Relaxed structures: K2Po

In K2Po, a fraction x of the K atoms was replaced by Rb. Every composition used one cell of 6 atoms with 4 of these sites, and the atoms and the lattice relaxed.

K2Po (I4/mmm), relaxed in r2SCAN (our DFT code):
{"group": "I4/mmm", "cell": {"a": 5.915, "c": 8.363}, "sites": [["K", "4d", 0, 0.5, 0.25], ["Po", "2a", 0, 0, 0]]}

K2Po (I4/mmm), relaxed in PBEsol (our DFT code):
{"group": "I4/mmm", "cell": {"a": 5.852, "c": 8.275}, "sites": [["K", "4d", 0, 0.5, 0.25], ["Po", "2a", 0, 0, 0]]}

K2Po (I4/mmm), relaxed in r2SCAN+D3(BJ)-ATM (our DFT code):
{"group": "I4/mmm", "cell": {"a": 5.867, "c": 8.295}, "sites": [["K", "4d", 0, 0.5, 0.25], ["Po", "2a", 0, 0, 0]]}

K2Po (I4/mmm), relaxed in LDA (CP2K):
{"group": "I4/mmm", "cell": {"a": 5.755, "c": 8.136}, "sites": [["K", "4d", 0, 0.5, 0.25], ["Po", "2a", 0, 0, 0]]}

RbK3Po2 (P-4m2), relaxed in PBEsol (our DFT code):
{"group": "P-4m2", "cell": {"a": 5.916, "c": 8.364}, "sites": [["K", "1a", 0, 0, 0], ["K", "1b", 0.5, 0.5, 0], ["K", "1c", 0.5, 0.5, 0.5], ["Po", "2g", 0, 0.5, 0.2438], ["Rb", "1d", 0, 0, 0.5]]}

RbK3Po2 (P-4m2), relaxed in r2SCAN+D3(BJ)-ATM (our DFT code):
{"group": "P-4m2", "cell": {"a": 5.937, "c": 8.394}, "sites": [["K", "1a", 0, 0, 0], ["K", "1b", 0.5, 0.5, 0], ["K", "1c", 0.5, 0.5, 0.5], ["Po", "2g", 0, 0.5, 0.2432], ["Rb", "1d", 0, 0, 0.5]]}

RbKPo (I-4m2), relaxed in r2SCAN (our DFT code):
{"group": "I-4m2", "cell": {"a": 6.056, "c": 8.559}, "sites": [["K", "2d", 0, 0.5, 0.75], ["Po", "2a", 0, 0, 0], ["Rb", "2c", 0, 0.5, 0.25]]}

RbKPo (I-4m2), relaxed in PBEsol (our DFT code):
{"group": "I-4m2", "cell": {"a": 5.98, "c": 8.456}, "sites": [["K", "2d", 0, 0.5, 0.75], ["Po", "2a", 0, 0, 0], ["Rb", "2c", 0, 0.5, 0.25]]}

RbKPo (I-4m2), relaxed in r2SCAN+D3(BJ)-ATM (our DFT code):
{"group": "I-4m2", "cell": {"a": 6.007, "c": 8.494}, "sites": [["K", "2d", 0, 0.5, 0.75], ["Po", "2a", 0, 0, 0], ["Rb", "2c", 0, 0.5, 0.25]]}

RbKPo (started in I-4m2), relaxed in LDA (CP2K):
{"group": "F-43m", "cell": {"a": 8.326}, "sites": [["K", "4d", 0.25, 0.25, 0.75], ["Po", "4a", 0, 0, 0], ["Rb", "4c", 0.25, 0.25, 0.25]]}

Rb3KPo2 (P-4m2), relaxed in PBEsol (our DFT code):
{"group": "P-4m2", "cell": {"a": 6.035, "c": 8.533}, "sites": [["K", "1c", 0.5, 0.5, 0.5], ["Po", "2g", 0, 0.5, 0.2553], ["Rb", "1a", 0, 0, 0], ["Rb", "1b", 0.5, 0.5, 0], ["Rb", "1d", 0, 0, 0.5]]}

Rb3KPo2 (P-4m2), relaxed in r2SCAN+D3(BJ)-ATM (our DFT code):
{"group": "P-4m2", "cell": {"a": 6.069, "c": 8.581}, "sites": [["K", "1c", 0.5, 0.5, 0.5], ["Po", "2g", 0, 0.5, 0.2558], ["Rb", "1a", 0, 0, 0], ["Rb", "1b", 0.5, 0.5, 0], ["Rb", "1d", 0, 0, 0.5]]}

Rb2Po (I4/mmm), relaxed in r2SCAN (our DFT code):
{"group": "I4/mmm", "cell": {"a": 6.178, "c": 8.734}, "sites": [["Po", "2a", 0, 0, 0], ["Rb", "4d", 0, 0.5, 0.25]]}

Rb2Po (I4/mmm), relaxed in PBEsol (our DFT code):
{"group": "I4/mmm", "cell": {"a": 6.093, "c": 8.616}, "sites": [["Po", "2a", 0, 0, 0], ["Rb", "4d", 0, 0.5, 0.25]]}

Rb2Po (I4/mmm), relaxed in r2SCAN+D3(BJ)-ATM (our DFT code):
{"group": "I4/mmm", "cell": {"a": 6.13, "c": 8.668}, "sites": [["Po", "2a", 0, 0, 0], ["Rb", "4d", 0, 0.5, 0.25]]}

Rb2Po (I4/mmm), relaxed in LDA (CP2K):
{"group": "I4/mmm", "cell": {"a": 6.003, "c": 8.492}, "sites": [["Po", "2a", 0, 0, 0], ["Rb", "4d", 0, 0.5, 0.25]]}
